Relaxed structures from a DFT study of the Σ3 (110) twist grain boundary in CsCl-type IrAl

They can include metastable forms and reference structures, such as a clean host or a free molecule. Learned potentials proposed many of the starting structures, and made any amorphous part.

One form of the boundary (39 Al and 39 Ir atoms), relaxed in r2SCAN:
78
Lattice="7.3328 0 0.0001 0 5.1851 -0.0008 3.6649 1.734 27.8258" pbc="T T T"
Al 0 0 0
Ir 2.442 0.863 0.003
Al 4.89 1.724 0
Ir 0 2.593 0
Al 2.443 3.457 0
Ir 4.891 4.318 -0.003
Ir 6.116 0.863 2.101
Al 1.223 1.728 2.125
Ir 3.662 2.594 2.102
Al 6.12 3.448 2.117
Ir 1.222 4.32 2.122
Al 3.657 5.193 2.116
Ir 2.433 0.877 4.234
Al 4.888 1.728 4.219
Ir 7.344 2.578 4.234
Ir 4.889 4.321 4.163
Al 2.42 3.478 4.271
Al 7.357 5.164 4.271
Ir 6.084 0.845 6.273
Ir 3.694 2.612 6.273
Al 6.079 3.454 6.305
Al 3.699 5.189 6.305
Al 1.223 1.728 6.486
Ir 1.224 4.32 6.477
Al 4.889 1.728 8.486
Ir 4.888 4.32 8.494
Ir 7.359 0.845 8.697
Ir 2.417 2.612 8.697
Al 7.365 3.453 8.668
Al 2.412 5.188 8.668
Ir 3.677 0.878 10.735
Ir 6.099 2.578 10.735
Al 3.689 3.478 10.701
Al 6.086 5.164 10.7
Al 8.555 1.729 10.752
Ir 8.554 4.322 10.807
Al 4.889 1.73 12.85
Ir 4.89 4.32 12.845
Ir 7.324 0.866 12.866
Ir 2.449 2.594 12.863
Al 7.322 3.449 12.858
Al 2.453 5.194 12.858
Al 8.545 1.721 14.968
Ir 6.108 2.595 14.981
Al 3.676 3.466 14.968
Ir 8.549 4.321 14.963
Al 6.109 5.185 14.976
Ir 3.674 6.049 14.96
Ir 2.444 2.593 17.019
Al 4.912 1.751 17.126
Al 7.309 3.437 17.125
Ir 4.899 4.337 17.091
Al 2.443 5.186 17.074
Ir 7.321 6.037 17.091
Ir 8.581 4.303 19.129
Ir 3.639 6.07 19.129
Al 8.586 1.727 19.158
Al 3.633 3.462 19.158
Ir 6.11 2.595 19.332
Al 6.11 5.187 19.34
Ir 9.774 2.595 21.349
Al 9.776 5.187 21.34
Al 7.299 1.726 21.521
Al 4.919 3.461 21.521
Ir 7.304 4.303 21.553
Ir 4.914 6.07 21.553
Al 3.641 1.751 23.555
Al 8.578 3.437 23.555
Ir 3.654 4.337 23.592
Al 6.11 5.187 23.607
Ir 8.565 6.038 23.592
Ir 6.109 2.594 23.663
Al 7.341 1.722 25.71
Ir 9.776 2.595 25.704
Al 4.878 3.467 25.709
Ir 7.336 4.321 25.724
Al 9.776 5.187 25.701
Ir 4.883 6.052 25.725
